Relaxed structures from a DFT study of CHCHCHC adsorbed on Si-terminated tetragonal MoSi2(112)

They can include metastable forms and reference structures, such as a clean host or a free molecule. Learned potentials proposed many of the starting structures, and made any amorphous part.

A slab (C4H3Mo24Si60), relaxed in rev-vdW-DF2 with the first 48 atoms held:
91
Lattice="12.8556 0 0 -3.222 9.6417 0 0 0 25" pbc="T T F"
Si 3.178 3.18 6
Si 9.606 3.18 6
Si -0.039 6.394 6
Si 6.389 6.394 6
Si 3.172 9.608 6
Si 9.6 9.608 6
Si 5.609 2.397 6.673
Si 12.036 2.397 6.673
Si 2.392 5.611 6.673
Si 8.82 5.611 6.673
Si -0.825 8.825 6.673
Si 5.603 8.825 6.673
Mo 1.581 1.583 7.321
Mo 8.009 1.583 7.321
Mo 4.793 4.797 7.321
Mo 11.22 4.797 7.321
Mo 1.576 8.011 7.321
Mo 8.004 8.011 7.321
Si 3.982 0.769 7.968
Si 10.41 0.769 7.968
Si 0.765 3.983 7.968
Si 7.193 3.983 7.968
Si 3.977 7.197 7.968
Si 10.404 7.197 7.968
Si 3.196 3.199 8.641
Si 9.624 3.199 8.641
Si -0.02 6.413 8.641
Si 6.407 6.413 8.641
Si 3.191 9.627 8.641
Si 9.619 9.627 8.641
Mo 5.597 2.385 9.289
Mo 12.024 2.385 9.289
Mo 2.38 5.599 9.289
Mo 8.808 5.599 9.289
Mo -0.836 8.813 9.289
Mo 5.591 8.813 9.289
Si 1.57 1.571 9.937
Si 7.997 1.571 9.937
Si 4.781 4.785 9.937
Si 11.209 4.785 9.937
Si 1.564 7.999 9.937
Si 7.992 7.999 9.937
Si 4 0.787 10.609
Si 10.428 0.787 10.609
Si 0.784 4.001 10.609
Si 7.212 4.001 10.609
Si 3.995 7.215 10.609
Si 10.423 7.215 10.609
Mo 3.187 3.194 11.264
Mo 9.618 3.19 11.265
Mo -0.019 6.415 11.306
Mo 6.4 6.404 11.264
Mo 3.185 9.616 11.269
Mo 9.604 9.616 11.263
Si 5.617 2.405 11.838
Si 8.845 5.601 11.84
Si 5.61 8.818 11.849
Si 12.031 2.404 11.85
Si 2.396 5.609 11.857
Si -0.834 8.827 11.907
Si 1.574 1.576 12.69
Si 8.019 1.589 12.721
Si 4.803 4.789 12.69
Si 1.593 8.046 12.673
Si 7.998 8.021 12.714
Si 11.199 4.774 12.76
Mo 4.014 0.825 13.155
Mo 10.459 0.793 13.175
Mo 0.818 3.992 13.163
Mo 7.229 4.019 13.173
Mo 4.005 7.232 13.168
Mo 10.419 7.233 13.191
Si 3.2 3.153 13.857
Si 9.617 3.22 13.873
Si 0.071 6.256 13.85
Si 6.332 6.43 13.863
Si 3.15 9.616 13.861
Si 9.627 9.588 13.862
Si -0.761 2.41 14.334
Si 5.677 2.426 14.308
Si 2.628 5.48 14.346
Si 8.659 5.845 14.293
Si 5.554 8.979 14.336
Si -0.767 9.252 14.689
C -0.848 7.385 14.946
C -1.524 7.172 16.166
C -1.6 9.554 16.335
H -1.715 6.167 16.561
H 1.359 0.867 16.794
C -1.908 8.337 16.904
H -2.457 8.236 17.845

A slab (C4H3Mo24Si60), relaxed in rev-vdW-DF2 with the first 48 atoms held:
91
Lattice="12.8556 0 0 -3.222 9.6417 0 0 0 25" pbc="T T F"
Si 3.178 3.18 6
Si 9.606 3.18 6
Si -0.039 6.394 6
Si 6.389 6.394 6
Si 3.172 9.608 6
Si 9.6 9.608 6
Si 5.609 2.397 6.673
Si 12.036 2.397 6.673
Si 2.392 5.611 6.673
Si 8.82 5.611 6.673
Si -0.825 8.825 6.673
Si 5.603 8.825 6.673
Mo 1.581 1.583 7.321
Mo 8.009 1.583 7.321
Mo 4.793 4.797 7.321
Mo 11.22 4.797 7.321
Mo 1.576 8.011 7.321
Mo 8.004 8.011 7.321
Si 3.982 0.769 7.968
Si 10.41 0.769 7.968
Si 0.765 3.983 7.968
Si 7.193 3.983 7.968
Si 3.977 7.197 7.968
Si 10.404 7.197 7.968
Si 3.196 3.199 8.641
Si 9.624 3.199 8.641
Si -0.02 6.413 8.641
Si 6.407 6.413 8.641
Si 3.191 9.627 8.641
Si 9.619 9.627 8.641
Mo 5.597 2.385 9.289
Mo 12.024 2.385 9.289
Mo 2.38 5.599 9.289
Mo 8.808 5.599 9.289
Mo -0.836 8.813 9.289
Mo 5.591 8.813 9.289
Si 1.57 1.571 9.937
Si 7.997 1.571 9.937
Si 4.781 4.785 9.937
Si 11.209 4.785 9.937
Si 1.564 7.999 9.937
Si 7.992 7.999 9.937
Si 4 0.787 10.609
Si 10.428 0.787 10.609
Si 0.784 4.001 10.609
Si 7.212 4.001 10.609
Si 3.995 7.215 10.609
Si 10.423 7.215 10.609
Mo 3.192 3.19 11.256
Mo 9.619 3.2 11.294
Mo -0.031 6.405 11.273
Mo 6.399 6.408 11.281
Mo 3.18 9.616 11.264
Mo 9.61 9.622 11.265
Si -0.815 8.827 11.844
Si 5.618 2.384 11.873
Si 12.036 2.405 11.853
Si 2.411 5.6 11.852
Si 8.81 5.61 11.914
Si 5.594 8.831 11.859
Si 7.99 8.041 12.621
Si 1.576 1.569 12.669
Si 7.992 1.583 12.725
Si 11.235 4.836 12.684
Si 1.578 8.027 12.718
Si 4.799 4.798 12.754
Mo 4.007 0.812 13.183
Mo 10.457 0.795 13.17
Mo 0.8 4.026 13.161
Mo 7.218 3.997 13.206
Mo 4.027 7.228 13.184
Mo 10.43 7.254 13.168
Si 9.829 3.14 13.847
Si 3.076 3.205 13.807
Si 6.363 0.05 13.876
Si -0.081 6.427 13.865
Si 6.376 6.408 13.896
Si 9.593 9.578 13.865
Si 2.27 5.859 14.333
Si -0.806 8.921 14.317
Si 5.504 9.011 14.344
Si -0.567 2.275 14.35
Si 5.288 2.784 14.488
Si 8.693 5.946 14.472
C 8.701 4.144 14.95
C 7.67 3.372 15.532
H 7.868 2.288 15.574
C 5.391 3.27 16.293
C 6.63 3.741 16.532
H 4.573 3.307 17.017
H 6.932 4.252 17.455

A slab (C4H3Mo24Si60), relaxed in rev-vdW-DF2 with the first 48 atoms held:
91
Lattice="12.8556 0 0 -3.222 9.6417 0 0 0 25" pbc="T T F"
Si 3.178 3.18 6
Si 9.606 3.18 6
Si -0.039 6.394 6
Si 6.389 6.394 6
Si 3.172 9.608 6
Si 9.6 9.608 6
Si 5.609 2.397 6.673
Si 12.036 2.397 6.673
Si 2.392 5.611 6.673
Si 8.82 5.611 6.673
Si -0.825 8.825 6.673
Si 5.603 8.825 6.673
Mo 1.581 1.583 7.321
Mo 8.009 1.583 7.321
Mo 4.793 4.797 7.321
Mo 11.22 4.797 7.321
Mo 1.576 8.011 7.321
Mo 8.004 8.011 7.321
Si 3.982 0.769 7.968
Si 10.41 0.769 7.968
Si 0.765 3.983 7.968
Si 7.193 3.983 7.968
Si 3.977 7.197 7.968
Si 10.404 7.197 7.968
Si 3.196 3.199 8.641
Si 9.624 3.199 8.641
Si -0.02 6.413 8.641
Si 6.407 6.413 8.641
Si 3.191 9.627 8.641
Si 9.619 9.627 8.641
Mo 5.597 2.385 9.289
Mo 12.024 2.385 9.289
Mo 2.38 5.599 9.289
Mo 8.808 5.599 9.289
Mo -0.836 8.813 9.289
Mo 5.591 8.813 9.289
Si 1.57 1.571 9.937
Si 7.997 1.571 9.937
Si 4.781 4.785 9.937
Si 11.209 4.785 9.937
Si 1.564 7.999 9.937
Si 7.992 7.999 9.937
Si 4 0.787 10.609
Si 10.428 0.787 10.609
Si 0.784 4.001 10.609
Si 7.212 4.001 10.609
Si 3.995 7.215 10.609
Si 10.423 7.215 10.609
Mo 3.203 3.2 11.327
Mo 9.608 3.189 11.261
Mo -0.022 6.414 11.313
Mo 6.401 6.398 11.267
Mo 3.18 9.621 11.262
Mo 9.609 9.615 11.264
Si 12.041 2.388 11.839
Si 5.617 8.838 11.831
Si 5.606 2.394 11.863
Si 2.377 5.611 11.927
Si 8.825 5.601 11.858
Si -0.825 8.816 11.86
Si 1.578 8.037 12.621
Si 1.548 1.569 12.711
Si 8.013 1.574 12.697
Si 4.814 4.817 12.658
Si 11.207 4.798 12.7
Si 8.011 8.005 12.712
Mo 4.028 7.254 13.136
Mo 4.03 0.777 13.174
Mo 10.444 0.808 13.173
Mo 0.787 4.012 13.161
Mo 7.218 4.016 13.176
Mo -2.405 7.22 13.185
Si 12.778 0.014 13.869
Si 3.217 3.002 13.92
Si 9.552 3.221 13.862
Si 6.367 6.396 13.854
Si 3.186 9.562 13.854
Si -0.106 6.292 14.008
Si 11.877 2.642 14.298
Si 5.671 8.855 14.3
Si -0.974 9.046 14.328
Si 5.858 2.248 14.351
Si 8.762 5.781 14.357
Si 2.521 5.963 14.548
C 2.326 4.177 14.987
C 1.082 6.477 15.671
H 0.996 7.484 16.095
C 1.492 4.143 16.175
C 0.882 5.325 16.547
H 1.324 3.214 16.729
H 0.205 5.37 17.403

A slab (C4H3Mo24Si60), relaxed in rev-vdW-DF2 with the first 48 atoms held:
91
Lattice="12.8556 0 0 -3.222 9.6417 0 0 0 25" pbc="T T F"
Si 3.178 3.18 6
Si 9.606 3.18 6
Si -0.039 6.394 6
Si 6.389 6.394 6
Si 3.172 9.608 6
Si 9.6 9.608 6
Si 5.609 2.397 6.673
Si 12.036 2.397 6.673
Si 2.392 5.611 6.673
Si 8.82 5.611 6.673
Si -0.825 8.825 6.673
Si 5.603 8.825 6.673
Mo 1.581 1.583 7.321
Mo 8.009 1.583 7.321
Mo 4.793 4.797 7.321
Mo 11.22 4.797 7.321
Mo 1.576 8.011 7.321
Mo 8.004 8.011 7.321
Si 3.982 0.769 7.968
Si 10.41 0.769 7.968
Si 0.765 3.983 7.968
Si 7.193 3.983 7.968
Si 3.977 7.197 7.968
Si 10.404 7.197 7.968
Si 3.196 3.199 8.641
Si 9.624 3.199 8.641
Si -0.02 6.413 8.641
Si 6.407 6.413 8.641
Si 3.191 9.627 8.641
Si 9.619 9.627 8.641
Mo 5.597 2.385 9.289
Mo 12.024 2.385 9.289
Mo 2.38 5.599 9.289
Mo 8.808 5.599 9.289
Mo -0.836 8.813 9.289
Mo 5.591 8.813 9.289
Si 1.57 1.571 9.937
Si 7.997 1.571 9.937
Si 4.781 4.785 9.937
Si 11.209 4.785 9.937
Si 1.564 7.999 9.937
Si 7.992 7.999 9.937
Si 4 0.787 10.609
Si 10.428 0.787 10.609
Si 0.784 4.001 10.609
Si 7.212 4.001 10.609
Si 3.995 7.215 10.609
Si 10.423 7.215 10.609
Mo 3.181 9.619 11.25
Mo 3.197 3.193 11.271
Mo 9.617 3.201 11.32
Mo -0.027 6.397 11.264
Mo 6.397 6.409 11.277
Mo 9.607 9.623 11.262
Si -0.817 8.83 11.835
Si 5.618 2.396 11.866
Si 12.039 2.401 11.86
Si 2.404 5.599 11.851
Si 8.816 5.604 11.898
Si 5.589 8.834 11.857
Si 8.004 8.053 12.615
Si 1.593 1.572 12.697
Si 11.233 4.815 12.71
Si 1.576 7.999 12.709
Si 7.973 1.587 12.769
Si 4.794 4.796 12.751
Mo 4.014 0.786 13.146
Mo -2.404 7.26 13.145
Mo 10.45 0.791 13.18
Mo 0.811 4.013 13.167
Mo 7.197 4.025 13.237
Mo 4.026 7.226 13.181
Si 6.367 0.005 13.832
Si 9.723 3.085 13.926
Si 3.167 3.196 13.862
Si -0.046 6.398 13.855
Si 6.397 6.424 13.87
Si 9.621 9.581 13.862
Si -0.582 2.279 14.341
Si 2.365 5.738 14.341
Si -0.732 8.851 14.308
Si 5.525 8.977 14.347
Si 8.758 5.978 14.396
Si 5.464 2.517 14.458
C 8.695 4.206 14.992
C 7.508 3.922 15.701
H 6.99 4.812 16.101
C 5.984 2.09 16.2
C 7.124 2.732 16.5
H 5.556 1.296 16.82
H 7.736 2.499 17.383

A slab (C4H3Mo24Si60), relaxed in rev-vdW-DF2 with the first 48 atoms held:
91
Lattice="12.8556 0 0 -3.222 9.6417 0 0 0 25" pbc="T T F"
Si 3.178 3.18 6
Si 9.606 3.18 6
Si -0.039 6.394 6
Si 6.389 6.394 6
Si 3.172 9.608 6
Si 9.6 9.608 6
Si 5.609 2.397 6.673
Si 12.036 2.397 6.673
Si 2.392 5.611 6.673
Si 8.82 5.611 6.673
Si -0.825 8.825 6.673
Si 5.603 8.825 6.673
Mo 1.581 1.583 7.321
Mo 8.009 1.583 7.321
Mo 4.793 4.797 7.321
Mo 11.22 4.797 7.321
Mo 1.576 8.011 7.321
Mo 8.004 8.011 7.321
Si 3.982 0.769 7.968
Si 10.41 0.769 7.968
Si 0.765 3.983 7.968
Si 7.193 3.983 7.968
Si 3.977 7.197 7.968
Si 10.404 7.197 7.968
Si 3.196 3.199 8.641
Si 9.624 3.199 8.641
Si -0.02 6.413 8.641
Si 6.407 6.413 8.641
Si 3.191 9.627 8.641
Si 9.619 9.627 8.641
Mo 5.597 2.385 9.289
Mo 12.024 2.385 9.289
Mo 2.38 5.599 9.289
Mo 8.808 5.599 9.289
Mo -0.836 8.813 9.289
Mo 5.591 8.813 9.289
Si 1.57 1.571 9.937
Si 7.997 1.571 9.937
Si 4.781 4.785 9.937
Si 11.209 4.785 9.937
Si 1.564 7.999 9.937
Si 7.992 7.999 9.937
Si 4 0.787 10.609
Si 10.428 0.787 10.609
Si 0.784 4.001 10.609
Si 7.212 4.001 10.609
Si 3.995 7.215 10.609
Si 10.423 7.215 10.609
Mo 9.6 9.616 11.246
Mo 3.187 3.189 11.29
Mo 9.623 3.198 11.286
Mo -0.013 6.407 11.318
Mo 6.395 6.401 11.259
Mo 3.177 9.622 11.265
Si 5.604 8.827 11.843
Si 5.603 2.393 11.856
Si 12.054 2.388 11.879
Si 2.374 5.604 11.919
Si 8.826 5.604 11.855
Si -0.836 8.839 11.862
Si 4.821 4.806 12.627
Si 1.612 8.062 12.64
Si 1.552 1.593 12.695
Si 7.99 1.576 12.701
Si 11.196 4.786 12.734
Si 7.966 8.014 12.7
Mo 4.031 7.247 13.149
Mo 4.01 0.81 13.176
Mo 10.44 0.799 13.157
Mo 7.215 4.033 13.18
Mo 10.419 7.246 13.162
Mo 0.827 3.995 13.27
Si -0.173 6.537 13.84
Si 9.525 9.632 13.829
Si 3.21 3.208 13.886
Si 9.485 3.218 13.881
Si 6.329 6.425 13.863
Si 3.161 9.618 13.869
Si 5.663 2.438 14.349
Si 8.663 5.91 14.341
Si 5.565 8.979 14.327
Si 11.706 2.657 14.361
Si 2.684 5.576 14.417
Si -1.039 9.159 14.358
C 0.918 5.622 14.975
C 0.293 2.977 15.428
H 0.802 2.025 15.645
C 0.49 5.229 16.323
C 0.262 3.925 16.547
H 0.423 5.983 17.114
H 0.059 3.543 17.555
